Relaxed structures from a DFT study of an adlayer of NH2 on Ir(111)

They can include metastable forms and reference structures, such as a clean host or a free molecule. Learned potentials proposed many of the starting structures, and made any amorphous part.

A slab (H28Ir96N14), relaxed in rev-vdW-DF2 with the first 64 atoms held:
138
Lattice="10.9144 0 0 -5.4572 9.4522 0 0 0 27.5" pbc="T T F"
Ir 1.364 0.788 6
Ir 4.093 0.788 6
Ir 6.822 0.788 6
Ir 9.55 0.788 6
Ir 0 3.151 6
Ir 2.729 3.151 6
Ir 5.457 3.151 6
Ir 8.186 3.151 6
Ir -1.364 5.514 6
Ir 1.364 5.514 6
Ir 4.093 5.514 6
Ir 6.822 5.514 6
Ir -2.729 7.877 6
Ir 0 7.877 6
Ir 2.729 7.877 6
Ir 5.457 7.877 6
Ir 0 0 8.228
Ir 2.729 0 8.228
Ir 5.457 0 8.228
Ir 8.186 0 8.228
Ir -1.364 2.363 8.228
Ir 1.364 2.363 8.228
Ir 4.093 2.363 8.228
Ir 6.822 2.363 8.228
Ir -2.729 4.726 8.228
Ir 0 4.726 8.228
Ir 2.729 4.726 8.228
Ir 5.457 4.726 8.228
Ir -4.093 7.089 8.228
Ir -1.364 7.089 8.228
Ir 1.364 7.089 8.228
Ir 4.093 7.089 8.228
Ir 0 1.575 10.456
Ir 2.729 1.575 10.456
Ir 5.457 1.575 10.456
Ir 8.186 1.575 10.456
Ir -1.364 3.938 10.456
Ir 1.364 3.938 10.456
Ir 4.093 3.938 10.456
Ir 6.822 3.938 10.456
Ir -2.729 6.301 10.456
Ir 0 6.301 10.456
Ir 2.729 6.301 10.456
Ir 5.457 6.301 10.456
Ir -4.093 8.665 10.456
Ir -1.364 8.665 10.456
Ir 1.364 8.665 10.456
Ir 4.093 8.665 10.456
Ir 1.364 0.788 12.684
Ir 4.093 0.788 12.684
Ir 6.822 0.788 12.684
Ir 9.55 0.788 12.684
Ir 0 3.151 12.684
Ir 2.729 3.151 12.684
Ir 5.457 3.151 12.684
Ir 8.186 3.151 12.684
Ir -1.364 5.514 12.684
Ir 1.364 5.514 12.684
Ir 4.093 5.514 12.684
Ir 6.822 5.514 12.684
Ir -2.729 7.877 12.684
Ir 0 7.877 12.684
Ir 2.729 7.877 12.684
Ir 5.457 7.877 12.684
Ir 2.755 0.008 14.882
Ir 5.442 0.022 14.949
Ir 9.545 2.321 14.867
Ir 1.367 2.355 14.91
Ir 4.083 2.393 14.938
Ir 6.809 2.362 14.942
Ir -0.011 4.707 14.892
Ir 5.428 4.729 14.943
Ir 8.165 4.7 14.884
Ir -4.064 7.049 14.893
Ir -1.341 7.082 14.913
Ir 1.373 7.112 14.896
Ir 5.469 9.401 14.876
Ir 2.705 4.741 14.955
Ir 4.082 7.084 14.964
Ir 2.713 9.444 14.966
Ir 0.047 1.473 17.021
Ir -1.377 3.879 17.013
Ir 0.055 6.249 17.049
Ir -4 8.62 16.994
Ir 2.695 1.628 17.113
Ir 5.363 1.667 17.135
Ir 1.281 3.856 17.114
Ir 6.764 3.959 17.128
Ir -2.621 6.201 17.1
Ir 5.555 6.294 17.104
Ir 8.229 1.609 17.224
Ir 4.046 4.01 17.178
Ir -1.426 8.652 17.245
Ir 2.721 6.402 17.311
Ir 4.241 8.626 17.259
Ir 1.276 8.808 17.269
N 9.004 2.848 18.719
N 1.253 6.207 18.747
N -2.906 8.569 18.74
N 10.548 0.398 18.813
N 7.596 0.476 18.78
N 3.509 7.471 18.774
N -0.133 8.548 18.798
N 2.56 1.641 19.19
N 5.304 1.641 19.192
N 0.861 3.794 19.194
N 6.755 3.956 19.184
N 3.978 4.284 19.242
N -2.278 6.015 19.191
N 5.742 6.459 19.211
H 6.827 0.912 19.335
H -1.134 2.463 19.257
H 8.163 3.132 19.289
H -0.089 4.167 19.301
H 1.304 5.312 19.294
H -2.889 7.707 19.295
H 2.74 7.894 19.317
H -5.058 9.345 19.27
H -2.756 9.431 19.301
H 8.327 0.073 19.369
H 1.6 1.373 19.435
H -1.943 5.058 19.354
H -1.447 6.561 19.439
H 1.309 7.018 19.369
H -0.2 7.708 19.372
H -0.153 9.438 19.355
H 9.897 0.73 19.536
H 4.329 1.578 19.531
H 2.625 2.617 19.484
H 5.782 4.116 19.474
H 3.094 4.7 19.545
H 5.127 5.679 19.543
H 6.718 6.389 19.539
H 5.254 7.313 19.498
H 5.812 2.436 19.596
H 0.815 2.854 19.585
H 7.265 4.761 19.551
H 4.066 3.397 19.742

A slab (H32Ir96N16), relaxed in rev-vdW-DF2 with the first 64 atoms held:
144
Lattice="10.9144 0 0 -5.4572 9.4522 0 0 0 27.5" pbc="T T F"
Ir 1.364 0.788 6
Ir 4.093 0.788 6
Ir 6.822 0.788 6
Ir 9.55 0.788 6
Ir 0 3.151 6
Ir 2.729 3.151 6
Ir 5.457 3.151 6
Ir 8.186 3.151 6
Ir -1.364 5.514 6
Ir 1.364 5.514 6
Ir 4.093 5.514 6
Ir 6.822 5.514 6
Ir -2.729 7.877 6
Ir 0 7.877 6
Ir 2.729 7.877 6
Ir 5.457 7.877 6
Ir 0 0 8.228
Ir 2.729 0 8.228
Ir 5.457 0 8.228
Ir 8.186 0 8.228
Ir -1.364 2.363 8.228
Ir 1.364 2.363 8.228
Ir 4.093 2.363 8.228
Ir 6.822 2.363 8.228
Ir -2.729 4.726 8.228
Ir 0 4.726 8.228
Ir 2.729 4.726 8.228
Ir 5.457 4.726 8.228
Ir -4.093 7.089 8.228
Ir -1.364 7.089 8.228
Ir 1.364 7.089 8.228
Ir 4.093 7.089 8.228
Ir 0 1.575 10.456
Ir 2.729 1.575 10.456
Ir 5.457 1.575 10.456
Ir 8.186 1.575 10.456
Ir -1.364 3.938 10.456
Ir 1.364 3.938 10.456
Ir 4.093 3.938 10.456
Ir 6.822 3.938 10.456
Ir -2.729 6.301 10.456
Ir 0 6.301 10.456
Ir 2.729 6.301 10.456
Ir 5.457 6.301 10.456
Ir -4.093 8.665 10.456
Ir -1.364 8.665 10.456
Ir 1.364 8.665 10.456
Ir 4.093 8.665 10.456
Ir 1.364 0.788 12.684
Ir 4.093 0.788 12.684
Ir 6.822 0.788 12.684
Ir 9.55 0.788 12.684
Ir 0 3.151 12.684
Ir 2.729 3.151 12.684
Ir 5.457 3.151 12.684
Ir 8.186 3.151 12.684
Ir -1.364 5.514 12.684
Ir 1.364 5.514 12.684
Ir 4.093 5.514 12.684
Ir 6.822 5.514 12.684
Ir -2.729 7.877 12.684
Ir 0 7.877 12.684
Ir 2.729 7.877 12.684
Ir 5.457 7.877 12.684
Ir 2.738 0.002 14.934
Ir 8.195 0.002 14.934
Ir -1.348 2.352 14.936
Ir 1.373 2.365 14.934
Ir 4.109 2.351 14.936
Ir 6.83 2.365 14.934
Ir -2.712 4.714 14.936
Ir 0.009 4.728 14.934
Ir 2.745 4.714 14.936
Ir 5.466 4.728 14.934
Ir -4.077 7.077 14.936
Ir -1.355 7.091 14.934
Ir 1.38 7.077 14.936
Ir 4.102 7.091 14.934
Ir -5.441 9.441 14.936
Ir 0.016 9.441 14.936
Ir 0.015 1.578 17.118
Ir 2.752 1.564 17.12
Ir 5.472 1.578 17.119
Ir 8.21 1.565 17.12
Ir -1.35 3.941 17.119
Ir 1.388 3.928 17.12
Ir 4.107 3.941 17.118
Ir 6.846 3.928 17.12
Ir -2.714 6.304 17.118
Ir 0.024 6.291 17.12
Ir 2.743 6.304 17.118
Ir 5.481 6.291 17.12
Ir -4.079 8.667 17.118
Ir -1.34 8.654 17.12
Ir 1.379 8.667 17.118
Ir 4.117 8.654 17.12
N 2.816 1.516 19.107
N 8.274 1.516 19.107
N 0.013 1.649 19.104
N 5.47 1.649 19.104
N 1.453 3.88 19.107
N 6.91 3.879 19.107
N -1.351 4.012 19.104
N 4.106 4.012 19.103
N 0.089 6.242 19.107
N 5.545 6.242 19.107
N -2.715 6.375 19.104
N 2.742 6.375 19.104
N -1.277 8.605 19.107
N 4.181 8.605 19.106
N -4.08 8.738 19.103
N 1.377 8.738 19.104
H 1.954 0.127 19.378
H 7.412 0.127 19.378
H 3.834 1.596 19.379
H 9.292 1.596 19.378
H 0.591 2.489 19.379
H 6.048 2.49 19.379
H 2.471 3.959 19.378
H 7.928 3.958 19.378
H -0.773 4.853 19.378
H 4.684 4.853 19.378
H 1.107 6.322 19.378
H 6.564 6.321 19.378
H -2.137 7.216 19.378
H 3.32 7.217 19.378
H -0.259 8.684 19.378
H 5.2 8.683 19.377
H 0.368 0.801 19.556
H 5.825 0.801 19.555
H 2.266 2.255 19.555
H 7.723 2.254 19.556
H -0.994 3.164 19.555
H 4.462 3.164 19.554
H 0.903 4.618 19.556
H 6.36 4.617 19.557
H -2.358 5.526 19.553
H 3.1 5.528 19.555
H -0.462 6.98 19.556
H 4.995 6.979 19.557
H -3.723 7.89 19.554
H 1.734 7.891 19.555
H -1.827 9.344 19.555
H 3.632 9.344 19.556

A slab (H32Ir96N16), relaxed in rev-vdW-DF2 with the first 64 atoms held:
144
Lattice="10.9144 0 0 -5.4572 9.4522 0 0 0 27.5" pbc="T T F"
Ir 1.364 0.788 6
Ir 4.093 0.788 6
Ir 6.822 0.788 6
Ir 9.55 0.788 6
Ir 0 3.151 6
Ir 2.729 3.151 6
Ir 5.457 3.151 6
Ir 8.186 3.151 6
Ir -1.364 5.514 6
Ir 1.364 5.514 6
Ir 4.093 5.514 6
Ir 6.822 5.514 6
Ir -2.729 7.877 6
Ir 0 7.877 6
Ir 2.729 7.877 6
Ir 5.457 7.877 6
Ir 0 0 8.228
Ir 2.729 0 8.228
Ir 5.457 0 8.228
Ir 8.186 0 8.228
Ir -1.364 2.363 8.228
Ir 1.364 2.363 8.228
Ir 4.093 2.363 8.228
Ir 6.822 2.363 8.228
Ir -2.729 4.726 8.228
Ir 0 4.726 8.228
Ir 2.729 4.726 8.228
Ir 5.457 4.726 8.228
Ir -4.093 7.089 8.228
Ir -1.364 7.089 8.228
Ir 1.364 7.089 8.228
Ir 4.093 7.089 8.228
Ir 0 1.575 10.456
Ir 2.729 1.575 10.456
Ir 5.457 1.575 10.456
Ir 8.186 1.575 10.456
Ir -1.364 3.938 10.456
Ir 1.364 3.938 10.456
Ir 4.093 3.938 10.456
Ir 6.822 3.938 10.456
Ir -2.729 6.301 10.456
Ir 0 6.301 10.456
Ir 2.729 6.301 10.456
Ir 5.457 6.301 10.456
Ir -4.093 8.665 10.456
Ir -1.364 8.665 10.456
Ir 1.364 8.665 10.456
Ir 4.093 8.665 10.456
Ir 1.364 0.788 12.684
Ir 4.093 0.788 12.684
Ir 6.822 0.788 12.684
Ir 9.55 0.788 12.684
Ir 0 3.151 12.684
Ir 2.729 3.151 12.684
Ir 5.457 3.151 12.684
Ir 8.186 3.151 12.684
Ir -1.364 5.514 12.684
Ir 1.364 5.514 12.684
Ir 4.093 5.514 12.684
Ir 6.822 5.514 12.684
Ir -2.729 7.877 12.684
Ir 0 7.877 12.684
Ir 2.729 7.877 12.684
Ir 5.457 7.877 12.684
Ir 0.07 0.038 14.922
Ir 2.798 0.038 14.922
Ir 5.527 0.038 14.922
Ir 8.256 0.038 14.922
Ir -1.295 2.401 14.922
Ir 1.434 2.401 14.922
Ir 4.163 2.401 14.922
Ir 6.891 2.401 14.922
Ir -2.659 4.765 14.922
Ir 0.07 4.764 14.922
Ir 2.798 4.765 14.922
Ir 5.527 4.764 14.922
Ir -4.023 7.128 14.922
Ir -1.295 7.128 14.922
Ir 1.434 7.128 14.922
Ir 4.163 7.128 14.922
Ir -0.065 1.53 17.156
Ir 2.663 1.531 17.156
Ir 5.392 1.531 17.155
Ir 8.121 1.53 17.156
Ir -1.43 3.894 17.156
Ir 1.299 3.894 17.156
Ir 4.028 3.894 17.156
Ir 6.756 3.893 17.156
Ir -2.794 6.257 17.155
Ir -0.065 6.257 17.156
Ir 2.664 6.257 17.156
Ir 5.392 6.257 17.156
Ir -4.158 8.62 17.156
Ir -1.429 8.62 17.156
Ir 1.299 8.62 17.156
Ir 4.027 8.62 17.156
N 0.642 0.366 18.786
N 3.371 0.366 18.785
N 6.1 0.366 18.786
N 8.829 0.366 18.786
N -0.722 2.729 18.785
N 2.006 2.729 18.785
N 4.735 2.729 18.786
N 7.464 2.729 18.786
N -2.086 5.092 18.786
N 0.643 5.092 18.786
N 3.371 5.092 18.785
N 6.1 5.092 18.785
N -3.45 7.456 18.786
N -0.722 7.455 18.785
N 2.007 7.455 18.785
N 4.735 7.455 18.786
H 1.341 0.772 19.407
H 4.07 0.773 19.406
H 6.799 0.772 19.407
H 9.527 0.773 19.407
H 1.285 2.314 19.373
H 4.014 2.316 19.375
H 6.743 2.315 19.375
H 9.472 2.316 19.374
H -0.023 3.136 19.407
H 2.705 3.135 19.407
H 5.434 3.136 19.407
H 8.163 3.136 19.407
H -0.078 4.678 19.374
H 2.65 4.678 19.374
H 5.38 4.679 19.375
H 8.108 4.678 19.375
H -1.387 5.498 19.407
H 1.342 5.499 19.407
H 4.07 5.498 19.407
H 6.799 5.499 19.406
H -1.444 7.041 19.373
H 1.286 7.042 19.374
H 4.014 7.041 19.374
H 6.743 7.042 19.375
H -2.752 7.862 19.407
H -0.024 7.862 19.407
H 2.705 7.862 19.407
H 5.434 7.861 19.407
H -2.807 9.404 19.373
H -0.078 9.404 19.374
H 2.651 9.405 19.375
H 5.379 9.404 19.374
